Relaxed structures from a DFT study of interstitial H in amorphous In-Zn oxide (In:Zn = 1:2)

They can include metastable forms and reference structures, such as a clean host or a free molecule. Learned potentials proposed many of the starting structures, and made any amorphous part.

A periodic cell (HIn24O84Zn48, charge +1), relaxed in r2SCAN:
157
Lattice="12.4378 0 0 0 12.4378 0 0 0 12.4378" pbc="T T T"
O 12.402 2 0.095
In 2.235 2.317 0.11
Zn 4.405 7.604 0.096
In 11.501 8.286 0.201
In 12.361 12.225 0.168
O 2.034 0.176 0.269
O 10.272 12.073 0.449
O 6.504 0.882 0.7
O 4.562 10.739 0.872
Zn 8.397 1.563 1.014
O 7.635 10.051 1.029
Zn 10.308 5.47 1.199
Zn 5.866 2.918 1.44
O 8.502 4.681 1.434
Zn 6.365 11.509 1.395
O 3.728 3.006 1.481
O 1.641 5.93 1.642
O 9.897 7.468 1.552
Zn 2.914 11.649 1.633
Zn 7.063 5.96 1.712
Zn 1.807 7.987 1.733
Zn 11.759 2.505 1.876
In 3.681 5.277 1.945
O 4.22 7.495 2.104
O 12.369 8.443 2.09
O 10.03 1.696 2.23
O 5.668 4.8 2.313
Zn 4.111 9.45 2.298
O 11.223 4.369 2.438
O 2.213 9.924 2.429
O 12.267 11.972 2.351
Zn 10.236 12.178 2.448
O 7.42 2.426 2.615
In 8.523 8.96 2.564
O 1.115 2.581 2.734
Zn 0.332 10.184 2.934
O 7.197 7.41 3.018
In 9.166 3.514 3.135
O 3.04 0.362 3.258
Zn 1.041 0.654 3.343
In 0.718 4.843 3.316
Zn 11.149 7.498 3.282
O 6.094 12.042 3.265
O 9.163 10.871 3.386
In 3.209 2.541 3.591
O 2.84 4.693 3.835
Zn 5.463 7.721 3.784
Zn 6.475 1.454 3.956
H 2.785 7.743 4.057
Zn 4.444 11.674 4.107
Zn 6.101 4.575 4.23
O 4.722 9.519 4.17
O 9.592 8.025 4.262
O 5.175 2.829 4.432
O 12.328 6.523 4.41
O 8.072 4.881 4.478
Zn 7.356 11.336 4.538
O 11.847 9.799 4.643
Zn 8.178 6.833 4.842
O 9.985 2.697 4.933
O 2.602 7.63 5.002
O 5.316 6.281 5.086
O 0.572 0.621 5.22
Zn 11.823 2.212 5.348
O 0.312 3.989 5.275
Zn 3.428 5.788 5.346
O 7.626 9.664 5.335
In 9.8 9.899 5.258
Zn 0.689 8.431 5.361
O 7.316 0.621 5.517
Zn 9.168 1.121 5.607
O 2.856 2.194 5.737
Zn 12.245 11.386 5.815
In 3.621 9.455 5.962
O 1.602 10.219 6.015
O 4.012 11.644 5.958
O 10.178 11.964 5.978
Zn 2.389 0.326 6.084
Zn 8.455 3.907 6.093
In 11.795 5.603 6.3
Zn 4.69 2.933 6.36
O 6.369 4.172 6.79
O 7.768 7.099 6.811
In 1.641 3.496 6.87
O 3.449 4.686 6.934
Zn 6.048 6.128 6.928
O 0.02 7.509 6.942
O 9.995 4.857 7.095
O 12.044 2.331 7.321
O 8.511 2.398 7.348
In 7.347 9.234 7.315
O 9.763 9.478 7.373
Zn 7.103 0.885 7.53
O 2.708 8.466 7.681
O 5.153 9.703 7.659
O 5.061 1.49 7.768
O 12.13 11.45 7.864
O 0.703 5.106 8.011
O 7.68 11.466 7.978
In 4.588 11.831 8.002
Zn 11.273 8.459 8.074
In 1.546 10.278 8.14
In 9.884 11.61 8.057
O 2.441 12.226 8.142
Zn 8.841 6.107 8.172
In 10.308 3.031 8.283
Zn 1.383 6.995 8.302
In 0.367 0.884 8.622
In 6.699 3.496 8.717
Zn 3.837 5.411 8.713
O 5.414 6.722 8.713
O 1.85 2.485 8.767
O 10.21 7.125 9.105
O 10.356 1.053 9.191
Zn 3.716 2.204 9.178
In 4.107 8.377 9.176
O 0.322 9.059 9.345
O 7.465 8.893 9.44
O 4.735 3.877 9.51
O 8.07 4.823 9.513
O 7.093 1.666 9.572
Zn 0.869 3.969 9.668
O 2.666 6.617 9.729
Zn 9.39 8.78 9.728
Zn 7.048 10.846 9.739
O 11.333 3.884 9.962
O 9.978 10.67 9.954
O 5.256 11.641 10.042
O 2.849 10.26 10.193
Zn 11.868 10.679 10.171
Zn 11.073 5.875 10.339
Zn 6.556 7.3 10.299
Zn 8.816 1.066 10.371
O 0.53 12.333 10.45
Zn 2.522 12.212 10.725
O 3.714 1.393 10.973
O 5.108 8.544 11.022
Zn 1.483 9.141 11.079
O 7.759 12.019 11.09
In 5.882 1.04 11.177
O 1.808 3.998 11.347
Zn 4.815 4.358 11.363
O 12.385 6.817 11.446
Zn 4.508 10.383 11.41
Zn 11.017 2.715 11.466
In 8.11 4.367 11.659
O 9.664 8.742 11.686
O 9.141 2.45 11.789
O 9.827 5.624 11.781
In 1.878 6.051 11.767
O 6.271 3.298 11.935
O 7.027 6.404 12.002
O 12.429 10.094 12.024
In 9.039 10.723 12.028
O 3.97 5.699 12.304
Zn 8.711 7.229 12.293
O 2.433 8.071 12.328

A periodic cell (HIn24O84Zn48, charge +1), relaxed in HSE06:
157
Lattice="12.4378 0 0 0 12.4378 0 0 0 12.4378" pbc="T T T"
O 12.403 2.004 0.104
In 2.237 2.317 0.084
Zn 4.387 7.577 0.078
In 11.501 8.297 0.195
In 12.372 12.229 0.168
O 2.034 0.194 0.262
O 10.3 12.052 0.437
O 6.5 0.879 0.683
O 4.565 10.73 0.872
Zn 8.378 1.597 1.004
O 7.666 10.073 1.039
Zn 10.287 5.484 1.225
Zn 5.854 2.938 1.44
O 8.492 4.684 1.447
Zn 6.359 11.511 1.403
O 3.688 3.005 1.48
O 9.899 7.482 1.549
O 1.629 5.915 1.646
Zn 2.923 11.659 1.618
Zn 7.044 5.966 1.706
Zn 1.796 7.975 1.723
Zn 11.752 2.507 1.881
In 3.656 5.269 1.939
O 4.21 7.488 2.094
O 12.363 8.443 2.077
O 10.01 1.694 2.221
O 5.641 4.81 2.307
Zn 4.089 9.437 2.294
O 12.275 11.972 2.344
O 11.214 4.365 2.444
O 2.207 9.93 2.407
Zn 10.243 12.173 2.429
O 7.407 2.439 2.612
In 8.529 8.964 2.562
O 1.079 2.581 2.803
Zn 0.33 10.181 2.927
O 7.196 7.425 3.013
In 9.162 3.505 3.136
O 3.046 0.367 3.253
In 0.705 4.835 3.325
Zn 11.161 7.519 3.299
O 6.092 12.035 3.278
Zn 1.048 0.642 3.353
O 9.174 10.864 3.391
In 3.19 2.544 3.594
O 2.826 4.689 3.824
Zn 5.452 7.712 3.771
Zn 6.47 1.452 3.951
H 2.794 7.759 4.08
Zn 4.438 11.663 4.111
Zn 6.101 4.567 4.214
O 4.694 9.505 4.175
O 9.585 8.038 4.252
O 5.159 2.825 4.419
O 12.311 6.499 4.416
O 8.073 4.87 4.48
Zn 7.382 11.353 4.538
O 11.851 9.785 4.646
Zn 8.176 6.832 4.829
O 9.997 2.692 4.927
O 2.604 7.63 5.016
O 5.318 6.271 5.078
O 0.58 0.605 5.229
Zn 11.851 2.223 5.344
O 0.33 3.998 5.298
Zn 3.432 5.779 5.332
In 9.803 9.895 5.259
Zn 0.697 8.432 5.387
O 7.638 9.685 5.355
O 7.342 0.645 5.506
Zn 9.194 1.113 5.604
O 2.856 2.196 5.738
Zn 12.245 11.378 5.823
In 3.618 9.46 5.972
O 1.604 10.208 6.032
O 4.009 11.631 5.967
O 10.185 11.95 5.987
Zn 2.398 0.328 6.088
Zn 8.476 3.905 6.096
In 11.81 5.594 6.311
Zn 4.699 2.924 6.354
O 6.37 4.157 6.806
O 7.769 7.101 6.805
In 1.657 3.496 6.875
O 3.447 4.686 6.928
Zn 6.061 6.117 6.915
O 0.021 7.492 6.951
O 10.015 4.854 7.109
O 12.059 2.316 7.324
In 7.356 9.235 7.313
O 8.521 2.419 7.373
O 9.774 9.478 7.367
Zn 7.11 0.902 7.521
O 2.716 8.481 7.694
O 5.155 9.707 7.659
O 5.062 1.457 7.759
O 12.14 11.45 7.873
O 0.716 5.097 8.009
O 7.694 11.481 7.97
In 4.583 11.817 8.007
Zn 11.279 8.455 8.077
In 1.55 10.278 8.146
In 9.89 11.6 8.057
Zn 8.852 6.111 8.171
O 2.449 12.211 8.152
In 10.335 3.011 8.266
Zn 1.388 6.994 8.307
In 0.377 0.873 8.614
In 6.707 3.518 8.733
Zn 3.842 5.408 8.707
O 5.405 6.723 8.694
O 1.855 2.472 8.757
O 10.21 7.135 9.115
O 10.347 1.046 9.175
Zn 3.727 2.197 9.169
In 4.118 8.368 9.164
O 0.33 9.071 9.341
O 7.462 8.894 9.424
O 4.738 3.873 9.505
O 7.996 4.901 9.543
O 7.075 1.693 9.583
Zn 0.862 3.951 9.656
O 2.668 6.611 9.729
Zn 9.38 8.787 9.734
Zn 7.057 10.861 9.72
O 9.982 10.668 9.945
O 11.323 3.876 9.951
O 5.261 11.642 10.041
O 2.853 10.273 10.209
Zn 11.87 10.686 10.172
Zn 6.558 7.282 10.285
Zn 8.807 1.083 10.358
Zn 11.06 5.875 10.353
O 0.523 12.351 10.449
Zn 2.515 12.217 10.716
O 3.726 1.396 10.97
O 5.096 8.525 11.005
Zn 1.492 9.15 11.083
O 7.772 12.019 11.079
In 5.884 1.032 11.172
O 1.789 3.994 11.345
Zn 4.809 4.344 11.36
Zn 4.518 10.366 11.405
Zn 11.017 2.714 11.464
O 12.377 6.813 11.463
In 8.102 4.385 11.672
O 9.669 8.758 11.69
O 9.135 2.47 11.776
O 9.82 5.613 11.794
In 1.865 6.042 11.765
O 6.278 3.317 11.949
O 7.033 6.428 12.019
O 12.435 10.096 12.02
In 9.045 10.734 12.024
O 3.947 5.676 12.305
Zn 8.728 7.235 12.294
O 2.422 8.05 12.32

A periodic cell (HIn24O84Zn48, charge -1), relaxed in r2SCAN:
157
Lattice="12.4378 0 0 0 12.4378 0 0 0 12.4378" pbc="T T T"
O 2.36 8.085 0.022
O 0.011 1.983 0.089
In 2.284 2.385 0.076
Zn 4.345 7.72 0.095
In 0.009 12.192 0.145
O 2.123 0.227 0.165
In 11.523 8.259 0.226
O 10.333 11.978 0.404
O 6.498 0.859 0.664
O 4.556 10.748 0.855
Zn 8.34 1.543 1.011
O 7.644 10.002 1.012
Zn 10.36 5.394 1.107
Zn 6.367 11.479 1.302
O 8.54 4.66 1.397
O 3.738 3.043 1.523
Zn 5.847 3 1.512
O 9.842 7.381 1.532
Zn 2.932 11.728 1.59
O 1.649 5.886 1.668
Zn 11.766 2.43 1.86
In 3.709 5.318 1.969
Zn 1.882 7.922 2.042
O 4.234 7.534 2.083
O 12.358 8.397 2.136
O 10.023 1.638 2.22
Zn 7.295 5.752 2.294
Zn 4.06 9.489 2.282
O 12.3 11.973 2.312
O 11.235 4.307 2.378
O 2.203 10.067 2.422
Zn 10.264 12.122 2.378
O 5.652 4.801 2.499
In 8.528 8.931 2.543
O 7.414 2.433 2.604
O 1.125 2.593 2.708
Zn 0.331 10.177 2.936
In 9.187 3.481 3.08
O 7.169 7.465 3.138
Zn 11.053 7.347 3.169
O 6.13 12.03 3.186
O 3.06 0.392 3.257
Zn 1.051 0.653 3.349
In 0.734 4.768 3.298
O 9.214 10.819 3.355
In 3.186 2.558 3.61
Zn 5.371 7.746 3.777
Zn 6.478 1.435 3.919
O 2.856 4.722 3.884
O 4.752 9.6 4.114
Zn 4.516 11.744 4.117
O 9.613 8.015 4.244
O 8.016 4.969 4.341
O 12.16 6.368 4.35
Zn 7.394 11.269 4.423
O 5.139 2.736 4.517
Zn 5.928 4.565 4.496
O 2.32 7.907 4.456
O 11.899 9.788 4.676
O 9.918 2.775 4.903
Zn 8.178 6.904 4.921
O 0.382 0.721 5.128
O 5.128 6.351 5.115
Zn 0.499 8.148 5.06
Zn 3.125 6.22 5.158
O 0.375 3.969 5.3
In 9.841 9.865 5.257
O 7.42 0.551 5.362
Zn 11.749 2.292 5.367
O 7.672 9.665 5.36
In 3.222 9.532 5.545
Zn 9.24 1.122 5.562
O 2.734 2.069 5.718
Zn 12.159 11.48 5.804
Zn 2.337 0.208 6.047
Zn 8.448 3.947 5.987
O 1.598 10.783 6.028
O 4.106 11.611 5.962
O 10.152 11.933 5.983
In 11.801 5.532 6.328
Zn 4.556 2.665 6.4
O 6.477 4.321 6.676
H 2.698 6.083 6.705
O 7.764 7.146 6.845
O 0.068 7.476 6.841
Zn 5.993 6.239 6.88
In 1.583 3.379 6.964
O 9.947 4.883 6.987
O 8.454 2.348 7.236
Zn 7.183 0.774 7.328
O 11.836 2.421 7.34
In 7.381 9.295 7.354
O 9.846 9.446 7.368
O 2.76 8.729 7.47
O 3.539 3.887 7.63
O 5.36 1.448 7.695
Zn 1.661 6.899 7.92
O 12.109 11.541 7.884
O 0.68 5.075 8.021
O 7.763 11.485 8.011
In 4.626 11.894 8.013
Zn 8.852 6.089 8.133
Zn 11.39 8.42 8.054
O 5.398 9.902 8.064
In 1.562 10.408 8.147
In 9.901 11.562 8.083
O 2.567 12.275 8.335
In 10.083 3.132 8.371
In 6.693 3.378 8.537
O 5.365 6.868 8.602
In 0.059 0.988 8.736
Zn 3.947 5.447 8.78
O 1.603 2.408 8.925
O 10.261 7.082 9.05
In 4.058 8.524 9.107
O 10.3 1.077 9.225
Zn 3.55 2.749 9.327
O 8.388 4.476 9.304
O 0.358 9.112 9.297
O 7.575 8.924 9.462
O 2.7 6.744 9.622
O 7.159 1.78 9.734
Zn 0.782 4.029 9.698
O 5.066 4.104 9.707
Zn 9.476 8.729 9.72
Zn 6.887 10.855 9.716
O 11.282 3.873 10.003
O 10.033 10.614 9.969
Zn 6.521 7.441 10.167
O 2.857 10.199 10.167
Zn 11.908 10.641 10.192
O 5.166 11.829 10.157
Zn 11.1 5.875 10.323
Zn 8.781 0.971 10.435
O 0.507 12.31 10.458
Zn 2.555 12.399 10.463
O 3.68 1.641 10.915
O 5.095 8.597 11.014
Zn 1.522 9.127 11.097
O 7.752 11.909 11.082
In 5.802 1.226 11.19
O 1.792 4.076 11.331
Zn 4.465 10.453 11.391
Zn 11.052 2.659 11.471
In 8.19 4.245 11.514
Zn 5.331 4.834 11.461
O 12.379 6.783 11.473
O 7.038 6.226 11.571
O 9.817 5.582 11.732
O 9.654 8.632 11.699
O 9.2 2.378 11.839
In 1.914 6.107 11.774
O 0.015 10.047 12.039
In 9.057 10.644 11.987
O 6.354 3.344 12.088
Zn 8.619 7.108 12.244
O 3.997 5.783 12.338

A periodic cell (HIn24O84Zn48, charge -1), relaxed in HSE06:
157
Lattice="12.4378 0 0 0 12.4378 0 0 0 12.4378" pbc="T T T"
O 0.013 1.986 0.095
In 2.294 2.381 0.052
Zn 4.337 7.691 0.081
In 0.018 12.196 0.147
O 2.119 0.239 0.161
In 11.514 8.269 0.21
O 10.361 11.956 0.401
O 6.486 0.858 0.647
O 4.555 10.737 0.862
Zn 8.317 1.574 0.998
O 7.671 10.023 1.024
Zn 10.34 5.412 1.138
Zn 6.356 11.483 1.316
O 8.537 4.662 1.418
O 3.707 3.042 1.522
Zn 5.835 3.021 1.502
O 9.84 7.396 1.531
Zn 2.933 11.725 1.579
O 1.643 5.883 1.669
Zn 11.763 2.444 1.86
In 3.69 5.321 1.969
Zn 1.85 7.927 1.961
O 4.228 7.529 2.073
O 12.341 8.403 2.114
O 10.009 1.642 2.205
Zn 7.284 5.739 2.326
Zn 4.036 9.476 2.292
O 12.311 11.975 2.309
O 11.233 4.312 2.388
O 2.186 10.046 2.377
Zn 10.274 12.126 2.369
O 5.627 4.806 2.497
In 8.531 8.938 2.546
O 7.401 2.444 2.6
O 1.103 2.6 2.757
Zn 0.329 10.173 2.934
In 9.183 3.469 3.08
O 7.171 7.478 3.133
O 3.056 0.39 3.25
Zn 11.06 7.373 3.182
O 6.13 12.031 3.202
In 0.728 4.773 3.304
Zn 1.05 0.656 3.361
O 9.224 10.816 3.358
In 3.17 2.562 3.608
Zn 5.365 7.746 3.767
Zn 6.476 1.44 3.918
O 2.845 4.726 3.879
O 4.731 9.596 4.12
Zn 4.508 11.732 4.117
O 9.605 8.03 4.237
O 8.01 4.966 4.342
O 12.161 6.368 4.355
Zn 7.427 11.296 4.426
O 5.121 2.733 4.514
Zn 5.916 4.559 4.496
O 2.338 7.919 4.527
O 11.896 9.779 4.677
O 9.922 2.769 4.892
Zn 8.175 6.912 4.916
O 0.378 0.712 5.138
O 5.14 6.349 5.112
Zn 0.511 8.149 5.084
Zn 3.137 6.221 5.165
O 0.388 3.978 5.311
In 9.841 9.864 5.261
O 7.427 0.575 5.365
Zn 11.764 2.303 5.37
O 7.684 9.689 5.377
Zn 9.246 1.129 5.59
In 3.235 9.535 5.581
O 2.72 2.063 5.709
Zn 12.157 11.472 5.813
Zn 8.46 3.951 5.991
O 1.594 10.765 6.043
O 4.095 11.599 5.966
O 10.15 11.927 5.992
Zn 2.332 0.196 6.053
In 11.819 5.524 6.331
Zn 4.544 2.624 6.398
O 6.499 4.321 6.696
H 2.764 6.066 6.748
O 7.769 7.158 6.844
Zn 6.009 6.24 6.876
O 0.069 7.454 6.854
In 1.591 3.37 6.965
O 9.967 4.887 6.986
O 8.469 2.354 7.246
Zn 7.182 0.787 7.335
O 11.83 2.426 7.345
In 7.373 9.306 7.351
O 9.863 9.449 7.364
O 2.76 8.742 7.496
O 3.541 3.86 7.628
O 5.346 1.409 7.69
Zn 1.671 6.889 7.92
O 12.111 11.551 7.894
O 0.696 5.058 8.01
O 5.388 9.889 8.037
O 7.773 11.489 8.006
In 4.625 11.868 8.016
Zn 8.874 6.097 8.123
Zn 11.396 8.412 8.058
In 9.905 11.549 8.08
In 1.561 10.411 8.15
O 2.581 12.253 8.338
In 10.091 3.14 8.369
In 6.707 3.398 8.55
O 5.358 6.869 8.593
In 0.037 0.991 8.733
Zn 3.949 5.44 8.765
O 1.6 2.383 8.91
O 10.258 7.094 9.066
In 4.059 8.519 9.107
O 10.298 1.083 9.216
Zn 3.564 2.724 9.308
O 8.398 4.475 9.309
O 0.356 9.133 9.293
O 7.567 8.934 9.446
O 2.703 6.735 9.625
O 7.136 1.78 9.721
Zn 0.78 4.002 9.683
O 5.07 4.103 9.698
Zn 9.462 8.743 9.721
Zn 6.916 10.874 9.714
O 11.283 3.874 10
O 10.032 10.62 9.963
Zn 6.513 7.45 10.154
O 2.861 10.205 10.176
Zn 11.905 10.656 10.194
O 5.188 11.812 10.155
Zn 11.089 5.878 10.34
Zn 8.774 0.992 10.42
O 0.493 12.33 10.46
Zn 2.54 12.395 10.451
O 3.69 1.631 10.907
O 5.084 8.586 11.005
Zn 1.518 9.126 11.081
O 7.777 11.917 11.085
In 5.802 1.212 11.18
O 1.784 4.066 11.326
Zn 4.472 10.443 11.392
Zn 11.052 2.656 11.469
In 8.194 4.258 11.517
Zn 5.336 4.833 11.453
O 12.376 6.782 11.488
O 7.047 6.234 11.554
O 9.814 5.574 11.75
O 9.65 8.649 11.701
O 9.194 2.392 11.826
In 1.91 6.09 11.758
O 0.018 10.045 12.031
In 9.066 10.656 11.992
O 6.371 3.354 12.084
Zn 8.629 7.11 12.241
O 3.985 5.758 12.34
O 2.358 8.06 12.423

A periodic cell (HIn24O84Zn48, charge +1), relaxed in r2SCAN:
157
Lattice="12.4378 0 0 0 12.4378 0 0 0 12.4378" pbc="T T T"
O 2.305 8.165 0.04
O 12.336 2.032 0.089
In 11.502 8.299 0.217
In 12.346 12.254 0.183
In 2.127 2.371 0.305
O 2.022 0.223 0.355
O 10.233 12.152 0.47
O 6.529 0.852 0.713
O 4.536 10.782 0.718
Zn 8.42 1.527 1.027
O 7.655 10.052 1.047
Zn 10.333 5.43 1.115
Zn 3.73 9.069 1.117
Zn 6.33 11.47 1.392
Zn 5.88 2.936 1.468
O 3.765 3.023 1.524
O 8.519 4.685 1.452
O 9.864 7.43 1.565
O 1.677 5.919 1.681
Zn 2.982 11.631 1.658
Zn 11.731 2.509 1.88
O 4.483 7.445 1.863
In 3.742 5.299 1.955
Zn 1.674 7.855 1.957
O 12.291 8.475 2.144
Zn 7.251 5.877 2.177
O 10.047 1.686 2.318
O 12.298 11.928 2.349
O 11.231 4.38 2.42
O 5.707 4.786 2.399
O 2.334 9.829 2.461
Zn 10.285 12.165 2.471
O 7.45 2.42 2.609
O 1.169 2.573 2.584
In 8.535 8.996 2.603
Zn 0.412 10.174 2.987
O 7.172 7.514 3.144
In 9.176 3.514 3.161
O 3.059 0.352 3.265
Zn 1.061 0.655 3.317
In 0.747 4.81 3.319
Zn 11.086 7.401 3.252
O 6.154 12.022 3.269
O 9.239 10.868 3.424
H 3.567 9.522 3.492
In 3.237 2.538 3.625
Zn 5.293 7.792 3.631
O 2.856 4.685 3.842
Zn 6.498 1.448 3.946
O 4.432 9.572 4.015
Zn 4.484 11.671 4.077
O 9.617 8.035 4.283
Zn 6.013 4.586 4.367
O 8.058 4.941 4.441
O 12.296 6.471 4.387
O 5.187 2.785 4.457
Zn 7.422 11.366 4.563
O 11.995 9.766 4.738
Zn 8.133 6.925 4.896
O 9.96 2.75 5.002
O 5.253 6.372 5.011
O 0.511 0.658 5.146
O 2.572 7.744 5.051
Zn 0.716 8.219 5.234
O 0.316 3.973 5.265
Zn 3.306 5.976 5.317
O 7.666 9.68 5.326
In 9.894 9.88 5.28
Zn 11.819 2.213 5.353
O 7.405 0.666 5.507
Zn 9.257 1.069 5.482
O 2.837 2.111 5.752
Zn 12.305 11.409 5.868
O 4.192 11.619 5.946
In 3.528 9.422 6.002
O 10.234 11.954 5.986
Zn 2.429 0.195 6.068
Zn 8.438 3.956 6.083
O 1.747 10.636 6.155
In 11.812 5.588 6.328
Zn 4.659 2.922 6.369
O 6.342 4.23 6.715
O 3.432 4.702 6.841
Zn 5.976 6.184 6.829
O 7.737 7.126 6.822
In 1.66 3.486 6.861
O 0.003 7.512 6.933
O 9.993 4.884 7.113
O 12.058 2.333 7.321
In 7.336 9.262 7.298
O 9.799 9.503 7.384
Zn 7.161 0.961 7.529
O 8.436 2.569 7.466
O 5.156 9.639 7.641
O 5.14 1.506 7.735
O 2.64 8.574 7.802
O 12.15 11.511 7.937
O 0.726 5.112 8.014
O 7.69 11.51 7.964
In 4.683 11.825 7.955
Zn 8.872 6.167 8.143
Zn 11.319 8.502 8.096
In 9.897 11.632 8.07
In 10.336 3.035 8.263
Zn 1.378 7.036 8.289
In 1.605 10.404 8.277
O 2.564 12.347 8.263
O 5.328 6.677 8.602
In 0.415 0.937 8.665
In 6.659 3.575 8.685
Zn 3.769 5.364 8.659
O 1.852 2.54 8.792
Zn 3.712 2.084 9.121
O 10.244 7.143 9.115
O 10.328 1.082 9.197
In 4.127 8.319 9.193
O 4.662 3.829 9.438
O 7.483 8.853 9.398
O 0.317 9.112 9.396
O 7.766 5.162 9.543
O 7.089 1.779 9.628
Zn 0.912 4.018 9.722
O 2.642 6.596 9.733
Zn 9.401 8.783 9.749
Zn 7.11 10.832 9.728
O 11.346 3.909 9.96
Zn 6.729 7.017 9.979
O 9.96 10.682 9.966
O 5.325 11.664 9.972
Zn 11.851 10.734 10.181
O 2.805 10.357 10.279
Zn 8.792 1.119 10.378
Zn 11.063 5.89 10.37
O 0.532 12.379 10.495
Zn 2.546 12.3 10.81
O 3.763 1.447 11.002
O 5.092 8.503 11.015
Zn 1.465 9.23 11.144
O 7.773 12.032 11.077
In 5.896 1.055 11.196
Zn 4.477 4.051 11.338
Zn 4.591 10.382 11.25
O 1.897 4.019 11.405
Zn 10.956 2.761 11.458
O 12.366 6.737 11.566
In 7.963 4.41 11.706
O 9.724 5.623 11.742
O 9.66 8.751 11.713
O 9.088 2.514 11.814
In 1.958 6.136 11.795
O 6.987 6.494 11.933
O 6.167 3.323 11.963
In 9.051 10.748 12.045
O 12.363 10.139 12.057
O 3.996 5.619 12.28
Zn 8.662 7.263 12.343
Zn 5.206 7.143 12.425

A periodic cell (HIn24O84Zn48, charge +1), relaxed in HSE06:
157
Lattice="12.4378 0 0 0 12.4378 0 0 0 12.4378" pbc="T T T"
O 2.316 8.155 0.022
O 12.29 2.039 0.117
In 11.495 8.316 0.202
In 12.344 12.264 0.187
O 2.003 0.289 0.375
In 2.032 2.431 0.4
O 10.252 12.12 0.465
O 6.529 0.839 0.693
O 4.525 10.791 0.697
Zn 8.387 1.555 1.02
Zn 3.729 9.079 1.123
O 7.678 10.063 1.057
Zn 10.311 5.456 1.157
Zn 6.321 11.465 1.391
O 3.732 3.039 1.536
Zn 5.863 2.962 1.466
O 8.511 4.688 1.469
O 9.865 7.449 1.562
Zn 2.987 11.657 1.64
O 1.667 5.911 1.683
O 4.479 7.443 1.845
Zn 11.682 2.518 1.901
In 3.723 5.306 1.948
Zn 1.658 7.854 1.913
O 12.287 8.482 2.119
Zn 7.229 5.881 2.173
O 10.002 1.677 2.319
O 12.303 11.937 2.348
O 11.22 4.383 2.443
O 5.681 4.803 2.396
O 2.335 9.838 2.443
Zn 10.284 12.154 2.456
O 7.422 2.436 2.607
O 1.147 2.58 2.586
In 8.542 8.997 2.602
Zn 0.413 10.174 2.974
O 7.176 7.524 3.137
In 9.154 3.505 3.168
O 3.063 0.367 3.26
Zn 1.069 0.655 3.323
In 0.735 4.823 3.328
Zn 11.107 7.443 3.275
O 6.14 12.008 3.276
O 9.239 10.86 3.429
H 3.556 9.511 3.501
In 3.235 2.551 3.635
Zn 5.291 7.785 3.618
O 2.842 4.688 3.831
Zn 6.491 1.438 3.94
O 4.411 9.556 4.024
Zn 4.469 11.659 4.083
O 9.612 8.049 4.275
Zn 6.016 4.58 4.354
O 8.058 4.928 4.447
O 12.295 6.469 4.4
O 5.182 2.784 4.451
Zn 7.437 11.368 4.552
O 11.987 9.755 4.725
Zn 8.137 6.924 4.884
O 9.97 2.735 4.991
O 5.264 6.363 5.005
O 2.58 7.737 5.105
O 0.524 0.646 5.153
O 0.335 3.977 5.275
Zn 3.322 5.965 5.312
Zn 0.726 8.233 5.272
O 7.679 9.69 5.342
In 9.893 9.879 5.284
Zn 11.839 2.22 5.372
O 7.42 0.671 5.491
Zn 9.271 1.054 5.479
O 2.834 2.12 5.742
Zn 12.307 11.395 5.875
In 3.52 9.416 6.016
O 4.159 11.596 5.951
O 10.245 11.942 5.991
Zn 2.416 0.194 6.072
Zn 8.458 3.947 6.089
O 1.724 10.58 6.175
In 11.835 5.58 6.337
Zn 4.672 2.914 6.366
O 6.356 4.21 6.735
O 3.444 4.692 6.841
Zn 6.003 6.162 6.817
O 7.75 7.123 6.816
In 1.68 3.489 6.863
O 0.011 7.493 6.952
O 10.023 4.875 7.112
O 12.071 2.327 7.337
In 7.34 9.256 7.291
O 9.823 9.504 7.381
Zn 7.165 0.961 7.518
O 8.45 2.574 7.483
O 5.163 9.629 7.621
O 5.142 1.469 7.712
O 2.657 8.589 7.843
O 7.718 11.513 7.947
In 4.661 11.814 7.949
O 0.746 5.098 8.006
O 12.158 11.521 7.952
Zn 8.903 6.167 8.13
Zn 11.335 8.499 8.107
In 9.911 11.627 8.069
O 2.547 12.344 8.218
In 10.35 3.022 8.26
Zn 1.401 7.026 8.29
In 1.609 10.405 8.292
O 5.346 6.659 8.591
In 0.448 0.931 8.653
In 6.681 3.58 8.699
Zn 3.792 5.342 8.661
O 1.872 2.537 8.783
Zn 3.74 2.081 9.111
O 10.246 7.152 9.126
O 10.31 1.08 9.185
In 4.166 8.29 9.167
O 4.689 3.82 9.445
O 7.482 8.843 9.377
O 0.32 9.136 9.403
O 7.784 5.159 9.546
O 7.072 1.781 9.628
Zn 0.908 3.994 9.717
O 2.655 6.569 9.729
Zn 9.396 8.796 9.744
Zn 7.122 10.839 9.696
O 5.335 11.638 9.938
O 11.34 3.909 9.95
Zn 6.755 6.991 9.963
O 9.965 10.685 9.963
Zn 11.856 10.76 10.184
O 2.772 10.429 10.303
Zn 8.779 1.122 10.366
Zn 11.054 5.895 10.39
O 0.519 12.423 10.505
Zn 2.53 12.354 10.852
O 3.817 1.431 10.968
O 5.06 8.501 10.998
Zn 1.473 9.252 11.149
O 7.776 12.02 11.065
In 5.906 1.026 11.184
Zn 4.566 10.381 11.223
Zn 10.941 2.763 11.444
O 1.844 4.013 11.436
Zn 4.478 4.006 11.353
O 12.368 6.754 11.572
In 7.968 4.418 11.719
O 9.658 8.764 11.712
O 9.074 2.522 11.805
O 9.722 5.614 11.764
In 1.955 6.132 11.781
O 6.989 6.501 11.928
O 6.186 3.337 11.978
In 9.048 10.753 12.04
O 12.368 10.152 12.059
O 3.977 5.591 12.275
Zn 8.672 7.266 12.337
Zn 5.184 7.121 12.393
